Relaxed structures from a DFT study of the aqueous cleavage of the Si-O bond of Si(OSiH3)2(SiH3)-OSiH3 (a cluster model of silicon's native oxide) by HF with H3O⁺; 3 further explicit waters, its parts already together

They can include metastable forms and fragments. Learned potentials proposed many of the starting structures.

The reactants' complex (1 F, 22 H, 7 O and 5 Si atoms, charge +1, singlet), relaxed in B3LYP-D4 in a continuum of water:
35
pbc="F F F"
Si 2.486 -2.207 1.022
O 1.261 -1.339 0.273
Si -0.386 -1.337 0.472
Si -1.439 -2.55 -1.218
O -0.862 0.239 0.454
Si -1.104 1.38 1.659
O -0.66 -1.943 1.953
Si -1.424 -2.869 3.085
F 0.539 0.527 -3.348
O 2.145 0.585 -1.421
O -1.265 1.374 -2.102
O -0.529 3.881 -1.532
O 1.652 2.762 -0.281
H 2.679 -1.698 2.398
H 3.7 -1.99 0.209
H 2.114 -3.639 1.051
H -0.939 -3.947 -1.175
H -2.906 -2.54 -0.989
H -1.136 -1.952 -2.541
H -2.228 0.94 2.516
H -1.435 2.647 0.979
H 0.128 1.513 2.467
H -2.356 -3.8 2.407
H -0.397 -3.629 3.833
H -2.169 -1.978 4.002
H -0.358 0.932 -2.769
H 1.848 -0.133 -0.8
H 1.952 1.508 -0.951
H 1.546 0.53 -2.244
H -1.066 2.338 -1.938
H -1.197 0.947 -1.218
H -1.133 4.36 -0.941
H -0.366 4.481 -2.279
H 2.403 3.374 -0.308
H 0.903 3.231 -0.725

The products' complex (1 F, 22 H, 7 O and 5 Si atoms, charge +1, singlet), relaxed in B3LYP-D4 in a continuum of water:
35
pbc="F F F"
Si -1.912 1.414 1.528
O -1.252 1.533 -0.003
Si -1.434 0.881 -1.495
Si 0.357 1.352 -2.919
O -1.811 -0.679 -1.384
Si -2.369 -2.2 -1.107
O 1.21 -1.057 -0.184
Si 1.703 -2.05 -1.423
F -2.742 1.611 -2.129
O 1.13 3.147 0.398
O 1.476 0.148 3.275
O 0.051 -1.916 2.073
O 2.315 0.946 1
H -3.148 2.226 1.585
H -2.222 -0.004 1.814
H -0.905 1.935 2.475
H 0.406 2.819 -3.143
H 0.125 0.659 -4.21
H 1.64 0.905 -2.33
H -1.219 -3.083 -0.812
H -3.073 -2.679 -2.318
H -3.295 -2.181 0.049
H 1.734 -3.456 -0.953
H 3.054 -1.605 -1.831
H 0.779 -1.931 -2.576
H 0.713 -1.435 0.591
H 1.484 3.634 -0.362
H 0.242 2.845 0.13
H 2.004 0.708 1.956
H 0.902 -0.596 2.975
H 0.878 0.78 3.704
H 0.301 -2.818 2.331
H -0.918 -1.891 2.14
H 1.876 1.832 0.733
H 1.92 0.206 0.424

An intermediate (1 F, 22 H, 7 O and 5 Si atoms, charge +1, singlet), relaxed in B3LYP-D4 in a continuum of water:
35
pbc="F F F"
Si -2.359 0.53 -0.063
O -0.779 0.854 -0.531
Si 0.796 1.269 0.8
Si 0.552 3.417 -0.074
O -0.268 0.666 1.897
Si -0.349 0.305 3.505
O 1.625 0.105 -0.068
Si 3.265 -0.062 -0.353
F 2.052 1.586 1.881
O -0.144 0.517 -3
O -1.064 -2.084 -2.735
O 0.411 -2.191 -0.608
O -0.809 -3.079 1.435
H -2.464 -0.782 0.607
H -2.832 1.611 0.824
H -3.154 0.51 -1.314
H -0.821 3.908 0.215
H 0.73 3.373 -1.549
H 1.527 4.387 0.49
H 0.652 -0.734 3.848
H -1.713 -0.21 3.763
H -0.107 1.518 4.321
H 3.937 -0.648 0.827
H 3.842 1.264 -0.67
H 3.388 -0.973 -1.511
H -0.534 0.77 -1.518
H 0.779 -1.276 -0.43
H -0.472 -0.402 -3.125
H -0.648 1.062 -3.623
H -0.872 -2.803 -3.36
H -2.023 -2.118 -2.586
H -0.104 -2.518 0.227
H -0.207 -2.158 -1.417
H -1.587 -2.547 1.671
H -0.243 -3.068 2.225

An intermediate (1 F, 22 H, 7 O and 5 Si atoms, charge +1, singlet), relaxed in B3LYP-D4 in a continuum of water:
35
pbc="F F F"
Si -0.986 3.044 0.75
O -0.632 1.475 0.289
Si -1.451 0.451 -0.749
Si -1.401 0.84 -3.048
O -1.721 -1.052 -0.145
Si -2.916 -1.926 0.584
O 0.459 -0.354 -1.133
Si 0.83 -1.99 -1.1
F -2.978 1.09 -0.426
O 0.215 -1.683 3.05
O 2.392 1.334 -1.324
O 3.473 0.137 0.929
O 1.126 0.436 1.983
H -2.035 3.05 1.794
H -1.433 3.811 -0.434
H 0.27 3.605 1.291
H -0.228 1.69 -3.38
H -2.628 1.514 -3.547
H -1.254 -0.457 -3.759
H -4.119 -1.979 -0.279
H -3.266 -1.323 1.892
H -2.385 -3.293 0.791
H 0.796 -2.524 0.277
H 2.206 -2.106 -1.639
H -0.12 -2.718 -1.965
H 1.217 0.317 -1.259
H -0.687 -1.557 3.388
H 0.747 -0.439 2.383
H 0.152 -2.422 2.422
H 2.955 1.011 -0.586
H 2.93 1.239 -2.126
H 4.182 0.518 1.473
H 3.743 -0.78 0.755
H 0.503 0.769 1.271
H 2.044 0.272 1.578
